Relaxed structures from a DFT study of SiCl2 adsorbed on Si0.5Ge0.5(100)-(2×1), with one H on each dimer atom

They can include metastable forms and reference structures, such as a clean host or a free molecule. Learned potentials proposed many of the starting structures, and made any amorphous part.

A slab (Cl2Ge28H24Si29), relaxed in r2SCAN+rVV10 with the first 32 atoms held:
83
Lattice="11.0667 0 0 0 11.0667 0 0 0 32" pbc="T T F"
H 3.598 0.842 5.015
H 9.121 0.841 5.006
H 4.704 1.916 5.021
H 10.257 1.954 5.036
H 0.807 3.582 5.037
H 6.372 3.599 5.017
H 1.93 4.685 5.029
H 7.483 4.721 5.046
H 9.133 6.326 5.044
H 3.584 6.371 5
H 4.724 7.489 5.036
H 10.237 7.505 5.044
H 0.831 9.102 5.049
H 6.342 9.119 5.042
H 1.928 10.234 5.017
H 7.467 10.225 5.018
Ge 2.767 0 5.959
Ge 8.3 0 5.959
Si 0 2.767 5.959
Ge 5.533 2.767 5.959
Ge 2.767 5.533 5.959
Si 8.3 5.533 5.959
Si 0 8.3 5.959
Si 5.533 8.3 5.959
Si 1.383 1.383 7.343
Ge 6.917 1.383 7.343
Si 4.15 4.15 7.343
Ge 9.683 4.15 7.343
Si 1.383 6.917 7.343
Si 6.917 6.917 7.343
Ge 4.15 9.683 7.343
Ge 9.683 9.683 7.343
Si 2.725 2.805 8.673
Si 0.049 5.51 8.703
Ge 5.533 5.534 8.722
Ge 2.751 8.281 8.742
Si 8.26 8.302 8.687
Si 5.551 11.048 8.714
Ge 11.063 0.047 8.762
Ge 8.333 2.74 8.789
Ge 4.116 1.38 9.985
Ge 9.667 6.9 9.987
Si 1.361 4.118 10.132
Si 6.935 4.164 10.062
Si 1.393 9.705 10.059
Si 9.716 1.4 10.235
Ge 4.161 6.921 10.22
Ge 6.916 9.672 10.165
Ge 5.534 2.776 11.364
Si 8.279 5.546 11.363
Ge 11.046 8.331 11.364
Si 2.764 11.062 11.361
Si 0.042 2.753 11.594
Ge 2.716 5.488 11.599
Si 5.542 8.318 11.625
Ge 8.354 11.053 11.645
Si 1.457 1.277 12.848
Si 6.99 6.863 12.833
Si 4.088 9.775 12.824
Ge 6.814 1.406 12.936
Ge 4.201 4.073 12.932
Ge 9.661 4.254 12.864
Ge 1.283 6.98 12.91
Si 9.791 9.611 12.935
Si 4.977 0.45 14.123
Ge 7.719 3.372 14.051
Si 6.015 5.123 14.082
Si 10.526 6.076 14.149
Ge 8.792 7.793 14.129
Ge 2.291 8.847 14.1
Si 0.544 10.555 14.09
Ge 3.256 2.18 14.157
H 5.323 0.031 15.51
H 5.716 5.488 15.497
H 10.872 5.702 15.547
H 2.697 8.496 15.539
H 0.267 10.895 15.507
H 2.856 2.536 15.594
H 8.357 8.149 15.557
H 8.034 3.11 15.651
Cl 8.474 0.319 16.09
Cl 10.814 2.637 16.054
Si 8.909 2.235 16.905

A slab (Cl2Ge28H24Si29), relaxed in r2SCAN+rVV10 with the first 32 atoms held:
83
Lattice="11.0667 0 0 0 11.0667 0 0 0 32" pbc="T T F"
H 3.598 0.842 5.015
H 9.121 0.841 5.006
H 4.704 1.916 5.021
H 10.257 1.954 5.036
H 0.807 3.582 5.037
H 6.372 3.599 5.017
H 1.93 4.685 5.029
H 7.483 4.721 5.046
H 9.133 6.326 5.044
H 3.584 6.371 5
H 4.724 7.489 5.036
H 10.237 7.505 5.044
H 0.831 9.102 5.049
H 6.342 9.119 5.042
H 1.928 10.234 5.017
H 7.467 10.225 5.018
Ge 2.767 0 5.959
Ge 8.3 0 5.959
Si 0 2.767 5.959
Ge 5.533 2.767 5.959
Ge 2.767 5.533 5.959
Si 8.3 5.533 5.959
Si 0 8.3 5.959
Si 5.533 8.3 5.959
Si 1.383 1.383 7.343
Ge 6.917 1.383 7.343
Si 4.15 4.15 7.343
Ge 9.683 4.15 7.343
Si 1.383 6.917 7.343
Si 6.917 6.917 7.343
Ge 4.15 9.683 7.343
Ge 9.683 9.683 7.343
Si 2.727 2.804 8.674
Si 0.049 5.513 8.704
Ge 5.535 5.537 8.72
Ge 2.752 8.28 8.741
Si 8.257 8.303 8.691
Si 5.55 11.045 8.716
Ge 11.062 0.044 8.759
Ge 8.331 2.742 8.785
Ge 4.119 1.381 9.986
Ge 9.662 6.9 9.991
Si 1.369 4.127 10.131
Si 6.931 4.164 10.059
Si 1.397 9.705 10.056
Si 9.705 1.391 10.224
Ge 4.171 6.931 10.217
Ge 6.906 9.664 10.176
Ge 5.541 2.77 11.362
Si 8.278 5.542 11.364
Ge 11.053 8.326 11.366
Si 2.773 11.052 11.36
Si 0.032 2.752 11.562
Ge 2.743 5.497 11.595
Ge 8.327 11.064 11.647
Si 5.534 8.317 11.657
Si 1.451 1.288 12.806
Ge 9.63 4.209 12.836
Ge 4.229 4.084 12.926
Si 6.963 6.824 12.861
Ge 1.315 6.99 12.91
Si 9.794 9.638 12.922
Si 4.083 9.788 12.864
Ge 6.815 1.434 12.95
Ge 8.866 7.723 14.014
Si 4.957 0.498 14.127
Ge 3.23 2.21 14.117
Si 6.064 5.05 14.128
Si 10.58 5.997 14.098
Ge 2.27 8.874 14.134
Si 0.528 10.598 14.085
Ge 7.782 3.311 14.165
H 5.243 0.165 15.542
H 2.797 2.563 15.548
H 5.71 5.429 15.523
H 10.871 5.648 15.519
H 0.2 11.017 15.476
H 8.203 2.983 15.605
H 8.554 7.995 15.607
H 2.644 8.519 15.579
Cl 5.783 8.455 16.079
Cl 8.122 10.784 16.063
Si 7.708 8.865 16.882
